Relaxed structures from a DFT study of a free-standing 0.71 nm thick (111) film of Al3Sc (Pm-3m); 3 atomic layers, with 3.5 Cl atoms/nm² adsorbed in an ordered layer on the top face

They can include metastable forms, forms that only their symmetry keeps from distorting, and reference structures, such as a clean host or a free molecule. Many lattices were held, and may come from another functional.

A film (9 Al, 1 Cl and 3 Sc atoms), relaxed in PBEsol:
13
Lattice="5.7793 0 0 2.8897 5.005 0 0 0 19.7" pbc="T T F"
Al 1.423 0.73 7.338
Al 4.362 0.733 7.338
Al 2.896 3.276 7.382
Sc 5.783 3.241 7.532
Al 5.778 1.476 9.741
Al 4.342 4.068 9.834
Al 7.211 4.062 9.844
Sc 2.891 1.575 9.859
Al 1.35 2.332 12.234
Al 4.444 2.343 12.216
Sc 2.888 4.834 12.181
Al 5.77 4.877 12.169
Cl 2.831 3.16 14.084

A film (9 Al, 1 Cl and 3 Sc atoms), relaxed in PBEsol:
13
Lattice="5.7793 0 0 2.8897 5.005 0 0 0 19.7" pbc="T T F"
Al 1.442 0.829 7.398
Al 4.356 0.832 7.401
Al 2.901 3.354 7.401
Sc 5.79 3.34 7.519
Al 5.783 1.654 9.825
Al 4.324 4.179 9.823
Al 7.241 4.178 9.828
Sc 2.896 1.668 9.92
Al 4.403 2.545 12.187
Al 7.153 2.537 12.184
Al 5.771 4.921 12.184
Sc 8.663 5.003 12.316
Cl 5.697 0.001 14.626

A film (9 Al, 1 Cl and 3 Sc atoms), relaxed in PBEsol:
13
Lattice="5.7793 0 0 2.8897 5.0051 0 0 0 19.7" pbc="T T F"
Al 4.334 0.805 7.349
Al 1.392 0.802 7.398
Al 2.865 3.352 7.355
Sc 5.761 3.325 7.551
Al 7.279 4.204 9.759
Sc 2.855 1.649 9.868
Al 5.749 1.666 9.856
Al 4.315 4.147 9.854
Sc 0.024 0.017 12.199
Al 4.32 2.499 12.187
Al 7.196 2.603 12.241
Al 5.849 4.926 12.235
Cl 1.475 0.875 14.092

A film (9 Al, 1 Cl and 3 Sc atoms), relaxed in PBEsol:
13
Lattice="5.7793 0 0 2.8897 5.005 0 0 0 19.7" pbc="T T F"
Al 1.389 0.75 7.407
Al 4.307 0.762 7.38
Al 2.85 3.318 7.373
Sc 5.745 3.28 7.563
Al 4.271 4.134 9.838
Al 7.249 4.185 9.785
Sc 2.837 1.617 9.89
Al 5.736 1.663 9.897
Sc 0.027 0.026 12.238
Al 4.282 2.533 12.202
Al 5.848 4.861 12.186
Al 7.245 2.577 12.302
Cl 1.148 1.164 14.188

A film (9 Al, 1 Cl and 3 Sc atoms), relaxed in PBEsol:
13
Lattice="5.7793 0 0 2.8897 5.0051 0 0 0 19.7" pbc="T T F"
Al 1.37 0.782 7.396
Al 4.307 0.804 7.405
Al 2.866 3.328 7.429
Sc 5.739 3.3 7.577
Al 5.695 1.541 9.804
Al 4.244 4.143 9.849
Sc 2.826 1.637 9.922
Al 7.118 4.101 9.922
Al 4.414 2.414 12.196
Al 5.619 4.924 12.223
Al 7.086 2.325 12.338
Sc 8.564 4.854 12.261
Cl 2.236 3.387 14.234

A film (9 Al, 1 Cl and 3 Sc atoms), relaxed in r2SCAN:
13
Lattice="5.7793 0 0 2.8897 5.0051 0 0 0 19.7" pbc="T T F"
Al 1.363 0.769 7.395
Al 4.317 0.792 7.41
Al 2.87 3.33 7.421
Sc 5.742 3.293 7.56
Al 5.701 1.54 9.807
Al 4.245 4.149 9.843
Sc 2.831 1.642 9.913
Al 7.117 4.103 9.926
Al 4.444 2.425 12.164
Al 5.617 4.924 12.199
Sc 8.567 4.856 12.285
Al 7.096 2.332 12.36
Cl 2.175 3.388 14.273

A film (9 Al, 1 Cl and 3 Sc atoms), relaxed in PBEsol:
13
Lattice="5.7793 0 0 2.8897 5.0051 0 0 0 19.7" pbc="T T F"
Al 1.448 0.811 7.393
Al 4.348 0.776 7.381
Al 2.868 3.27 7.393
Sc 5.776 3.288 7.497
Al 5.806 1.566 9.758
Al 7.282 4.124 9.758
Al 4.4 4.083 9.85
Sc 2.889 1.618 10.016
Sc 2.978 4.904 12.139
Al 7.146 2.497 12.184
Al 4.464 2.34 12.287
Al 5.941 4.898 12.287
Cl 4.293 4.144 14.13

A film (9 Al, 1 Cl and 3 Sc atoms), relaxed in r2SCAN:
13
Lattice="5.7793 0 0 2.8897 5.0051 0 0 0 19.7" pbc="T T F"
Al 1.444 0.805 7.396
Al 4.353 0.773 7.385
Al 2.871 3.276 7.396
Sc 5.777 3.287 7.479
Al 5.803 1.562 9.757
Al 7.284 4.128 9.757
Al 4.401 4.082 9.851
Sc 2.888 1.619 10.005
Al 7.131 2.506 12.166
Sc 2.976 4.904 12.155
Al 4.467 2.343 12.284
Al 5.94 4.894 12.284
Cl 4.304 4.138 14.159
